Relaxed surfaces of ScAlN2 (Pmc21)

Miller indices refer to the conventional cell with roughly a = 3.3 Å, b = 6.0 Å, c = 5.0 Å. A slab's termination, or an adsorbate's site, needn't be the most stable one. Unless it was free, the lattice is the bulk crystal's, which may come from another functional.

A (110) slab (12 Al, 24 N and 12 Sc atoms), relaxed in r2SCAN with the first 16 atoms held:
48
Lattice="4.9517 0 0 0 6.7748 0 0 0 30.4393" pbc="T T F"
N 2.16 2.573 13.242
Sc 0.003 2.612 13.264
Al 0.095 6.081 13.309
N 1.976 6.179 13.364
Al 2.571 0.95 14.234
N 4.452 0.851 14.179
Sc 2.478 4.418 14.28
N 4.636 4.457 14.302
N 2.16 0.943 16.137
Sc 0.003 0.983 16.159
Al 0.095 4.451 16.205
N 1.976 4.549 16.26
N 4.452 5.996 17.075
Al 2.571 6.095 17.13
Sc 2.478 2.788 17.176
N 4.636 2.827 17.198
Sc 0.064 5.892 7.442
N 1.937 2.66 7.564
N 2.025 5.829 7.62
Al 0.201 2.559 7.917
Sc 2.467 0.903 8.434
Al 2.519 4.205 8.408
N 4.414 4.159 8.361
N 4.632 0.889 8.534
N 2.142 4.193 10.367
Sc 4.946 4.281 10.386
Al 0.105 0.919 10.452
N 1.975 1.038 10.464
N 4.454 2.494 11.265
Al 2.562 2.581 11.333
Sc 2.467 6.052 11.37
N 4.632 6.091 11.422
N 2.156 6.085 19.018
Al 0.086 2.82 19.106
Sc 4.942 6.124 19.069
N 1.978 2.906 19.175
N 4.451 4.363 19.976
Al 2.581 4.481 19.987
Sc 2.47 1.119 20.053
N 4.618 1.207 20.072
N 2.156 4.511 21.905
Al 0.043 1.195 22.031
Sc 4.943 4.497 22.005
N 1.938 1.241 22.078
Al 2.676 2.842 22.523
N 4.501 6.346 22.82
N 4.413 2.741 22.875
Sc 2.54 6.284 22.997
